Relaxed structures: Fm-3m Ag(111) on R-3m CaUO4(01-12)

7 cells of Ag(111) on 2 of CaUO4(01-12), with [12-3] along [20-2-1]; the film is strained by +1.0% and −5.0% in the plane and +1.8% along its normal. The learned potential PET-MAD placed the film on the substrate, for up to three pairs of terminations. DFT then relaxed up to 6 Å on each side of the interface, with the rest of the substrate held and the rest of the film rigid, and the same atoms of each slab alone.

The interface (Ag35Ca12O48U12), relaxed in r2SCAN+rVV10:
107
Lattice="3.8572 6.286 0 -3.8572 6.286 0 0 0 43.2" pbc="T T F"
O -1.921 8.904 6.972
O 1.937 8.904 6.972
O -0.004 5.2 7.081
O -0.004 11.486 7.081
U -0.007 3.437 7.861
Ca -1.929 6.608 7.85
Ca 1.928 6.608 7.85
U -0.007 9.723 7.861
O 0.003 1.591 8.548
O 0.003 7.877 8.548
O -1.934 4.394 8.722
O 1.924 4.394 8.722
O -0.002 3.753 10.143
O -0.002 10.039 10.143
O -1.93 6.514 10.262
O 1.927 6.514 10.262
Ca -0.002 1.531 10.984
U -1.932 4.672 10.967
U 1.925 4.672 10.967
Ca -0.002 7.817 10.984
O -1.93 9.119 11.683
O 1.927 9.119 11.683
O 0 5.576 11.823
O 0 11.862 11.823
O -1.929 4.998 13.232
O 1.929 4.998 13.232
O 0 1.436 13.391
O 0 7.722 13.391
U 0 5.879 14.09
Ca -1.929 9.022 14.09
Ca 1.929 9.022 14.09
U 0 12.165 14.09
O 0 4.035 14.788
O 0 10.321 14.788
O -1.929 6.759 14.947
O 1.929 6.759 14.947
O 0 6.182 16.356
O 0 12.468 16.356
O -1.929 8.905 16.515
O 1.929 8.905 16.515
Ca 0 3.919 17.213
U -1.929 7.062 17.213
U 1.929 7.062 17.213
Ca 0 10.205 17.213
O -1.929 5.219 17.912
O 1.929 5.219 17.912
O 0 1.657 18.071
O 0 7.942 18.071
O -1.928 7.365 19.493
O 1.931 7.365 19.495
O 0.005 3.806 19.634
O 0.006 10.092 19.636
U 0.005 1.964 20.334
Ca -1.924 5.112 20.327
Ca 1.931 5.112 20.328
U 0.005 8.251 20.334
O 0 6.406 21.05
O 0.004 0.118 21.055
O -1.923 9.155 21.199
O 1.941 9.156 21.203
O 0.009 2.254 22.617
O 0.013 8.543 22.604
O -1.914 5.019 22.784
O 1.914 5.025 22.77
Ca 0.001 0 23.44
U -1.917 3.163 23.445
U 1.937 3.162 23.437
Ca 0.005 6.295 23.442
O -1.902 7.637 24.227
O 1.929 7.656 24.244
O 0.009 3.968 24.441
O -0.033 10.284 24.38
Ag 0.538 3.06 26.639
Ag -0.529 10.237 26.63
Ag -1.658 4.838 26.705
Ag 1.1 5.74 26.739
Ag -1.131 7.528 26.658
Ag 1.658 8.404 26.704
Ag -0.002 0.351 26.808
Ag 1.739 4.189 29.041
Ag 0.064 8.688 29.042
Ag -1.025 3.293 29.062
Ag -0.49 5.997 29.077
Ag 2.261 6.889 29.115
Ag -2.683 7.805 29.079
Ag 0.625 11.37 29.094
Ag -0.405 1.758 31.448
Ag 0.146 4.452 31.448
Ag 2.901 5.35 31.448
Ag -2.058 6.248 31.448
Ag 0.697 7.146 31.448
Ag -1.507 8.942 31.448
Ag 1.248 9.84 31.448
Ag 0.747 2.919 33.829
Ag -1.457 4.715 33.829
Ag 1.298 5.613 33.829
Ag -3.661 6.511 33.829
Ag -0.906 7.409 33.829
Ag 1.849 8.307 33.829
Ag -0.355 10.103 33.829
Ag -0.862 3.193 36.24
Ag 1.893 4.091 36.24
Ag -0.311 5.887 36.24
Ag 2.444 6.785 36.24
Ag -2.515 7.683 36.24
Ag 0.24 8.581 36.24
Ag 0.791 11.275 36.24

The strained slab of Fm-3m Ag(111) alone (Ag35), relaxed in r2SCAN+rVV10:
35
Lattice="3.8572 6.286 0 -3.8572 6.286 0 0 0 23.04" pbc="T T F"
Ag 0.034 0.33 6.731
Ag 0.588 3.024 6.727
Ag -1.618 4.82 6.729
Ag 1.136 5.719 6.73
Ag -1.065 7.513 6.73
Ag 1.689 8.413 6.728
Ag -0.517 10.208 6.727
Ag -1.013 3.29 9.136
Ag 1.741 4.188 9.136
Ag -0.463 5.984 9.137
Ag 2.292 6.882 9.138
Ag -2.667 7.78 9.138
Ag 0.089 8.678 9.137
Ag 0.64 11.372 9.137
Ag -0.406 1.757 11.521
Ag 0.146 4.451 11.521
Ag 2.901 5.349 11.521
Ag -2.059 6.247 11.521
Ag 0.697 7.145 11.521
Ag -1.508 8.941 11.521
Ag 1.248 9.839 11.521
Ag 0.747 2.919 13.902
Ag -1.457 4.715 13.902
Ag 1.298 5.613 13.902
Ag -3.661 6.511 13.902
Ag -0.906 7.409 13.902
Ag 1.849 8.307 13.902
Ag -0.355 10.103 13.902
Ag -0.862 3.193 16.313
Ag 1.893 4.091 16.313
Ag -0.311 5.887 16.313
Ag 2.444 6.785 16.313
Ag -2.515 7.683 16.313
Ag 0.24 8.581 16.313
Ag 0.791 11.275 16.313
